Relaxed structures: P41212 Ti5Si4(100) on P21/c BaO2H2(011)

1 cell of Ti5Si4(100) on 1 of BaO2H2(011), with [010] along [100]; the film is strained by +3.3% and −3.4% in the plane and +0.2% along its normal. The learned potential PET-MAD placed the film on the substrate, for up to three pairs of terminations. DFT then relaxed up to 6 Å on each side of the interface, with the rest of the substrate held and the rest of the film rigid, and the same atoms of each slab alone.

The interface (32 Ba, 64 H, 64 O, 32 Si and 40 Ti atoms), relaxed in r2SCAN+rVV10:
232
Lattice="6.6983 0 0 -0.807 12.0897 0 0 0 53.76" pbc="T T F"
H 0.296 2.465 7.16
O 0.611 2.247 8.039
H 2.842 0.252 8.104
H 5.548 6.707 8.331
O -0.43 7.239 8.693
H 4.317 8.897 8.727
O 3.324 0.308 8.927
H 5.782 3.124 9.118
Ba 1.996 6.856 9.09
O 3.669 8.952 9.447
Ba 5.923 0.501 9.485
Ba 2.517 2.836 9.691
O 5.187 3.073 9.892
H 4.456 4.748 10.131
O 3.781 5.45 10.211
H 5.259 9.907 10.223
H -0.016 4.615 10.257
O -0.679 10.323 10.661
O 0.769 4.774 10.804
Ba 1.974 10.54 10.798
Ba 5.496 7.474 11.243
O 0.969 1.363 11.439
O 1.511 7.799 11.413
O 4.491 0.351 11.845
H 2.325 8.181 11.823
H 3.896 1.108 11.981
H 1.346 0.725 12.07
H 2.266 2.383 12.177
O 3.081 2.849 12.449
Ba 5.775 3.028 12.529
O 3.606 9.017 12.649
Ba 2.436 5.49 12.727
H 0.682 8.49 13.056
H 2.221 11.867 13.172
O 5.029 5.689 13.303
Ba 5.387 10.993 13.277
H 3.256 8.543 13.427
O 1.296 11.655 13.384
H 5.938 5.52 13.579
O 0.1 8.631 13.821
O 0.707 4.378 14.354
H 1.555 7.536 14.55
H 4.282 4.524 14.707
O 6.219 1.338 14.768
O 2.466 7.323 14.838
Ba 2.124 1.996 14.866
H 5.308 1.09 15.025
H 0.1 4.533 15.104
O 3.903 4.047 15.472
Ba 5.07 7.532 15.47
Ba 1.773 10.023 15.575
O 4.441 10.141 15.757
H 5.256 10.62 16.048
H 0.278 0.185 16.144
O 3.853 0.558 16.228
H 3.653 11.882 16.203
H 5.195 4.9 16.321
O 6.01 5.268 16.745
O -0.15 11.602 16.745
Ba 1.979 5.467 16.829
Ba 5.526 2.522 17.303
O 1.496 2.721 17.388
O 0.15 8.477 17.388
H 2.31 3.09 17.811
O 3.652 7.432 17.904
H 3.045 8.197 17.93
H 0.529 7.804 17.988
H 1.442 9.459 18.085
O 2.257 9.938 18.376
Ba 4.925 10.056 18.558
Ba 2.435 0.458 18.663
O 3.603 3.943 18.661
H 0.707 3.456 19.029
H 2.197 6.899 19.107
O 5.039 0.666 19.295
Ba 5.381 5.994 19.267
H 3.223 3.465 19.426
O 1.287 6.652 19.365
H 5.95 0.454 19.583
O 0.1 3.611 19.779
O -0.101 11.448 20.311
H 1.555 2.516 20.507
O 5.412 8.408 20.725
H 3.475 11.594 20.664
O 2.466 2.304 20.795
Ba 1.318 9.066 20.823
H 4.501 8.16 20.983
H -0.707 11.603 21.061
Ba 5.07 2.512 21.427
O 3.096 11.117 21.429
Ba 1.773 5.003 21.532
O 4.441 5.121 21.714
H 5.256 5.601 22.005
H 6.169 7.255 22.102
H 3.653 6.862 22.16
O 3.046 7.628 22.186
H 4.388 11.97 22.279
O 6.01 0.248 22.702
O -0.15 6.582 22.702
Ba 1.979 0.447 22.787
O 0.15 3.457 23.345
Ba 4.719 9.592 23.261
O 0.689 9.791 23.345
H 1.503 10.159 23.769
O 3.652 2.412 23.862
H 0.529 2.784 23.946
H 3.046 3.177 23.887
H 1.442 4.439 24.042
O 2.257 4.918 24.333
Ba 4.925 5.036 24.515
Ba 1.628 7.527 24.62
O 2.796 11.013 24.618
H -0.1 10.526 24.986
H 2.197 1.88 25.065
Ba 5.381 0.974 25.224
O 1.287 1.632 25.323
O 4.232 7.736 25.252
H 2.416 10.535 25.383
H 5.143 7.524 25.54
O -0.707 10.681 25.736
O -0.12 6.405 26.256
H 0.746 9.597 26.421
O 5.351 3.382 26.694
H 3.404 6.566 26.668
O 1.644 9.368 26.725
Ba 1.306 4.083 26.818
H 4.45 3.097 26.914
H 6 6.548 27.026
O 3.004 6.119 27.435
Ba 4.253 9.543 27.361
O 4.382 0.142 27.618
Ba 0.924 12.021 27.616
H 5.154 0.676 27.901
H 6.133 2.276 28.021
H 3.546 1.873 28.238
H 4.304 6.935 28.234
O 2.97 2.635 28.41
O 5.145 7.245 28.647
O 6.47 1.653 28.693
Ba 1.064 7.678 28.831
Ba 4.703 4.552 29.168
O -0.506 10.391 29.219
O 0.565 4.919 29.262
O 2.972 9.424 29.603
H 1.352 5.193 29.792
H -0.267 10.053 30.096
Ba 4.171 12.015 30.3
H 0.925 11.659 30.447
H 2.547 9.659 30.458
O 2.358 0.28 30.672
Ba 1.307 2.731 30.69
O 2.775 5.551 30.681
Ba 4.464 7.657 31.175
H 2.53 5.514 31.621
O 0.265 8.121 31.692
O 5.422 3.44 31.779
H 0.732 7.315 31.985
O 0.116 0.492 32.256
H 4.842 2.823 32.295
H 5.59 4.121 32.489
Si 2.961 9.99 32.717
Ti 1.298 12.04 32.782
Ti 5.102 11.187 33.333
Ti 0.751 9.074 33.519
Si 2.412 2.498 33.863
Ti 0.091 1.571 34.013
Si 4.19 0.905 34.185
Ti 3.791 8.162 34.317
Si 1.495 6.688 34.351
Si 5.37 5.623 34.738
Si 0.332 11.425 34.983
Ti 4.492 3.249 35.175
Ti 2.785 10.688 35.18
Ti 1.056 4.221 35.323
Si 5.489 9.658 35.376
Si 1.897 8.443 35.962
Ti 5.679 0.026 36.163
Ti 3.237 6.172 36.192
Ti 2.251 1.238 36.28
Ti -0.33 7.277 36.406
Si 6.464 2.387 36.507
Si 3.03 3.714 37.154
Ti 3.952 9.224 37.26
Ti 0.62 10.344 37.343
Ti 5.476 4.654 37.374
Si 1.255 5.413 37.6
Si 2.949 11.662 37.643
Si 0.277 0.709 38.201
Si 4.434 6.896 38.249
Ti 4.529 2.018 38.511
Ti 1.898 7.677 38.461
Ti 1.046 3.11 38.604
Si 6.024 8.613 38.648
Si 2.616 9.942 39.298
Ti -0.159 6.226 39.532
Ti 2.251 0.151 39.578
Ti 3.266 5.036 39.603
Ti 4.935 11.09 39.633
Si 5.697 3.868 39.908
Si 2.493 2.558 40.555
Ti 4.065 8.063 40.595
Ti 0.681 9.117 40.632
Ti 0.022 1.627 40.743
Si 4.266 0.863 40.904
Si 1.779 6.728 40.967
Si 5.186 5.577 41.537
Si 0.189 11.462 41.537
Ti 0.955 4.282 41.835
Ti 2.744 10.697 41.769
Ti 4.448 3.149 41.985
Si 5.318 9.742 42.004
Si 2.113 8.437 42.67
Ti 5.609 0.055 42.922
Ti 2.22 1.226 42.865
Ti 3.244 6.134 42.953
Ti -0.238 7.271 42.959
Si 6.523 2.414 43.217
Ti 0.549 10.247 43.771
Si 2.904 3.646 43.875
Ti 5.424 4.669 44.033
Ti 4.05 9.375 44.063
Si 1.198 5.429 44.227
Si 2.721 11.601 44.299
Si 0.41 0.722 44.846
Ti 4.642 1.985 44.933
Si 4.511 7.006 45.003
Ti 1.958 7.71 45.148
Ti 0.841 3.169 45.426
Si -0.457 8.55 45.414
Ti 3.193 5.085 45.936
Ti -0.097 6.03 46.216
Si 5.355 3.851 46.554

The strained slab of P41212 Ti5Si4(100) alone (32 Si and 40 Ti atoms), relaxed in r2SCAN+rVV10:
72
Lattice="6.6983 0 0 -0.807 12.0897 0 0 0 28" pbc="T T F"
Si 2.747 9.904 6.947
Ti 1.415 12.042 7.317
Ti 4.867 11.152 7.671
Si 2.35 2.48 8.258
Ti 0.702 9.153 8.253
Ti 0.009 1.636 8.45
Ti 3.645 8.112 8.536
Si 4.187 0.96 8.567
Si 1.32 6.711 8.793
Si 5.453 5.562 9.231
Si 0.166 11.479 9.316
Ti 2.679 10.696 9.536
Ti 4.412 3.281 9.59
Si 5.304 9.673 9.719
Ti 1.061 4.181 9.77
Si 1.901 8.416 10.414
Ti 3.227 6.148 10.55
Ti 5.58 0.04 10.576
Ti 2.153 1.228 10.698
Ti -0.4 7.341 10.821
Si 6.389 2.392 10.943
Si 2.983 3.715 11.591
Ti 3.901 9.246 11.696
Ti 0.544 10.332 11.685
Ti 5.433 4.664 11.817
Si 1.221 5.433 12.016
Si 2.849 11.659 12.032
Si 0.208 0.712 12.615
Si 4.373 6.905 12.653
Ti 4.466 2.019 12.93
Ti 1.849 7.691 12.888
Ti 0.986 3.124 13.021
Si 5.963 8.628 13.064
Si 2.555 9.957 13.714
Ti -0.22 6.241 13.948
Ti 2.19 0.166 13.994
Ti 3.204 5.051 14.019
Ti 4.874 11.105 14.049
Si 5.636 3.883 14.324
Si 2.431 2.573 14.971
Ti 4.004 8.078 15.011
Ti 0.62 9.132 15.048
Ti -0.039 1.642 15.159
Si 4.205 0.878 15.32
Si 1.718 6.743 15.383
Si 5.125 5.592 15.953
Si 0.128 11.478 15.953
Ti 2.683 10.712 16.185
Ti 0.894 4.297 16.251
Ti 4.386 3.164 16.401
Si 5.257 9.757 16.42
Si 2.051 8.452 17.086
Ti 5.547 0.07 17.338
Ti 2.159 1.241 17.281
Ti 3.183 6.149 17.369
Ti -0.299 7.287 17.375
Si 6.462 2.43 17.633
Ti 0.487 10.262 18.187
Si 2.843 3.662 18.291
Ti 5.363 4.684 18.449
Ti 3.989 9.39 18.479
Si 1.137 5.444 18.643
Si 2.66 11.617 18.715
Si 0.349 0.737 19.261
Ti 4.58 2.001 19.349
Si 4.45 7.022 19.419
Ti 1.897 7.725 19.564
Ti 0.78 3.184 19.841
Si -0.518 8.566 19.83
Ti 3.132 5.1 20.352
Ti -0.158 6.045 20.632
Si 5.293 3.866 20.97
